Relaxed structures: R-3m Pt2Te3(0001) on Im-3m Ra(110)

11 cells of Pt2Te3(0001) on 8 of Ra(110), with [41-50] along [001]; the film is strained by +3.0% and −3.4% in the plane and +0.8% along its normal. The learned potential PET-MAD placed the film on the substrate, for up to three pairs of terminations. DFT then relaxed up to 6 Å on each side of the interface, with the rest of the substrate held and the rest of the film rigid, and the same atoms of each slab alone.

The interface (44 Pt, 32 Ra and 66 Te atoms), relaxed in r2SCAN+rVV10:
142
Lattice="6.0009 8.4865 0 -12.0018 8.4865 0 0 0 43.2" pbc="T T F"
Ra -2.94 2.118 7.151
Ra -8.941 6.362 7.151
Ra -4.441 6.362 7.151
Ra 0.06 6.362 7.151
Ra -10.441 10.605 7.151
Ra -5.941 10.605 7.151
Ra -1.44 10.605 7.151
Ra -7.441 14.848 7.151
Ra 0 0 11.054
Ra -6.001 4.243 11.054
Ra -1.5 4.243 11.054
Ra 3 4.243 11.054
Ra -7.501 8.487 11.054
Ra -3 8.487 11.054
Ra 1.5 8.487 11.054
Ra -4.501 12.73 11.054
Ra 0.085 6.385 14.646
Ra -10.504 10.567 14.643
Ra -3.009 14.776 14.64
Ra -6.046 10.571 14.729
Ra -1.502 10.555 14.689
Ra -2.951 2.145 14.803
Ra -4.458 6.354 14.814
Ra -7.5 14.847 14.795
Ra -1.215 4.891 18.538
Ra -7.631 7.633 18.544
Ra -3.641 9.256 18.529
Ra -8.796 11.975 18.494
Ra 0.039 12.182 18.528
Ra 0.093 0.453 18.577
Ra 1.81 8.186 18.645
Ra -4.874 13.312 18.561
Te -10.057 7.154 21.136
Te 1.294 2.509 21.226
Te -6.701 9.543 21.177
Te -3.396 11.711 21.211
Te -6.208 5.634 21.332
Te -7.294 13.365 21.253
Te 0.789 6.27 21.368
Te -2.899 7.746 21.43
Te 4.055 8.651 21.375
Te 0.297 10.121 21.384
Te -2.553 3.948 21.472
Pt -7.72 7.399 22.645
Pt -8.268 11.24 22.631
Pt -4.958 13.523 22.625
Pt 3.162 6.543 22.747
Pt -11.567 8.879 22.679
Pt -4.406 9.657 22.683
Pt -1.164 11.978 22.727
Pt -0.156 4.21 22.785
Pt -0.641 8.06 22.832
Pt 2.58 10.364 22.848
Pt -3.935 5.771 22.854
Te -9.198 9.149 24.008
Te -5.902 11.456 24.039
Te 2.247 4.442 24.115
Te -5.416 7.628 24.125
Te -2.666 13.786 24.05
Te -6.449 15.271 24.088
Te -1.044 2.125 24.182
Te -4.903 3.696 24.22
Te -1.592 5.986 24.244
Te 1.678 8.273 24.219
Te -2.126 9.894 24.156
Te 1.251 2.345 26.716
Te -2.568 3.888 26.716
Te -6.386 5.431 26.716
Te 0.705 6.203 26.716
Te -3.113 7.746 26.716
Te 3.979 8.517 26.716
Te -6.932 9.289 26.716
Te 0.16 10.06 26.716
Te -3.659 11.603 26.716
Te -7.478 13.146 26.716
Te -4.204 15.461 26.716
Pt -0.248 4.114 27.923
Pt -4.066 5.657 27.923
Pt 3.025 6.428 27.923
Pt -7.885 7.2 27.923
Pt -0.793 7.971 27.923
Pt -11.704 8.742 27.923
Pt -4.612 9.514 27.923
Pt 2.48 10.286 27.923
Pt -8.431 11.057 27.923
Pt -1.339 11.829 27.923
Pt -5.158 13.372 27.923
Pt -1.186 2.035 29.396
Pt -5.005 3.578 29.396
Pt 2.087 4.35 29.396
Pt -1.731 5.893 29.396
Pt -5.55 7.436 29.396
Pt 1.542 8.207 29.396
Pt -9.369 8.979 29.396
Pt -2.277 9.75 29.396
Pt -6.096 11.293 29.396
Pt -2.822 13.608 29.396
Pt -6.641 15.151 29.396
Te 1.134 2.26 30.604
Te -2.685 3.803 30.604
Te -6.504 5.346 30.604
Te 0.588 6.117 30.604
Te -3.23 7.66 30.604
Te 3.862 8.432 30.604
Te -7.049 9.203 30.604
Te 0.043 9.975 30.604
Te -3.776 11.518 30.604
Te -7.595 13.061 30.604
Te -4.322 15.375 30.604
Te -0.389 4.015 33.312
Te -4.208 5.558 33.312
Te 2.884 6.33 33.312
Te -8.027 7.101 33.312
Te -0.935 7.873 33.312
Te -11.845 8.644 33.312
Te -4.753 9.416 33.312
Te 2.339 10.187 33.312
Te -8.572 10.959 33.312
Te -1.48 11.73 33.312
Te -5.299 13.273 33.312
Pt -1.336 1.929 34.692
Pt 1.937 4.243 34.692
Pt -1.881 5.786 34.692
Pt -5.7 7.329 34.692
Pt 1.392 8.101 34.692
Pt -9.519 8.872 34.692
Pt -2.427 9.644 34.692
Pt -6.246 11.187 34.692
Pt 0.846 11.959 34.692
Pt -2.973 13.502 34.692
Pt -6.791 15.045 34.692
Te 0.987 2.156 36.095
Te -2.832 3.699 36.095
Te -6.65 5.242 36.095
Te 0.442 6.013 36.095
Te -3.377 7.556 36.095
Te 3.715 8.328 36.095
Te -7.196 9.099 36.095
Te -0.104 9.871 36.095
Te -3.922 11.414 36.095
Te -7.741 12.957 36.095
Te -4.468 15.271 36.095

The strained slab of R-3m Pt2Te3(0001) alone (44 Pt and 66 Te atoms), relaxed in r2SCAN+rVV10:
110
Lattice="6.0009 8.4865 0 -12.0018 8.4865 0 0 0 28" pbc="T T F"
Te 1.393 2.465 6.608
Te -2.425 4.008 6.608
Te -6.244 5.551 6.608
Te 0.848 6.323 6.608
Te -2.971 7.865 6.608
Te 4.121 8.637 6.608
Te -6.79 9.408 6.608
Te 0.302 10.18 6.608
Te -3.517 11.723 6.608
Te -7.335 13.266 6.608
Te -4.062 15.58 6.608
Pt -0.1 4.236 7.997
Pt -3.919 5.778 7.997
Pt 3.173 6.55 7.997
Pt -7.738 7.321 7.997
Pt -0.646 8.093 7.997
Pt -11.556 8.864 7.997
Pt -4.465 9.636 7.997
Pt 2.627 10.408 7.997
Pt -8.283 11.179 7.997
Pt -1.191 11.951 7.997
Pt -5.01 13.493 7.997
Te -1.043 2.152 9.369
Te -4.862 3.695 9.369
Te 2.231 4.466 9.369
Te -1.588 6.009 9.369
Te -5.407 7.552 9.369
Te 1.685 8.324 9.369
Te -9.226 9.096 9.369
Te -2.134 9.867 9.369
Te -5.952 11.41 9.369
Te -2.679 13.724 9.369
Te -6.498 15.267 9.369
Te 1.26 2.358 12.057
Te -2.559 3.901 12.057
Te -6.377 5.444 12.057
Te 0.715 6.216 12.057
Te -3.104 7.759 12.057
Te 3.988 8.53 12.057
Te -6.923 9.302 12.057
Te 0.169 10.073 12.057
Te -3.65 11.616 12.057
Te -7.468 13.159 12.057
Te -4.195 15.474 12.057
Pt -0.239 4.126 13.264
Pt -4.057 5.669 13.264
Pt 3.035 6.441 13.264
Pt -7.876 7.212 13.264
Pt -0.784 7.984 13.264
Pt -11.695 8.755 13.264
Pt -4.603 9.527 13.264
Pt 2.489 10.298 13.264
Pt -8.422 11.07 13.264
Pt -1.33 11.841 13.264
Pt -5.148 13.384 13.264
Pt -1.177 2.048 14.738
Pt -4.995 3.591 14.738
Pt 2.097 4.362 14.738
Pt -1.722 5.905 14.738
Pt -5.541 7.448 14.738
Pt 1.551 8.22 14.738
Pt -9.36 8.991 14.738
Pt -2.268 9.763 14.738
Pt -6.086 11.306 14.738
Pt -2.813 13.62 14.738
Pt -6.632 15.163 14.738
Te 1.143 2.272 15.945
Te -2.676 3.815 15.945
Te -6.494 5.358 15.945
Te 0.598 6.13 15.945
Te -3.221 7.673 15.945
Te 3.871 8.444 15.945
Te -7.04 9.216 15.945
Te 0.052 9.987 15.945
Te -3.767 11.53 15.945
Te -7.585 13.073 15.945
Te -4.312 15.388 15.945
Te -0.38 4.028 18.653
Te -4.199 5.571 18.653
Te 2.893 6.342 18.653
Te -8.017 7.114 18.653
Te -0.926 7.885 18.653
Te -11.836 8.657 18.653
Te -4.744 9.428 18.653
Te 2.348 10.2 18.653
Te -8.563 10.971 18.653
Te -1.471 11.743 18.653
Te -5.29 13.286 18.653
Pt -1.327 1.942 20.034
Pt 1.946 4.256 20.034
Pt -1.872 5.799 20.034
Pt -5.691 7.342 20.034
Pt 1.401 8.114 20.034
Pt -9.51 8.885 20.034
Pt -2.418 9.656 20.034
Pt -6.237 11.2 20.034
Pt 0.855 11.971 20.034
Pt -2.963 13.514 20.034
Pt -6.782 15.057 20.034
Te 0.997 2.168 21.436
Te -2.822 3.711 21.436
Te -6.641 5.254 21.436
Te 0.451 6.026 21.436
Te -3.368 7.569 21.436
Te 3.724 8.34 21.436
Te -7.187 9.112 21.436
Te -0.095 9.883 21.436
Te -3.913 11.426 21.436
Te -7.732 12.969 21.436
Te -4.459 15.284 21.436
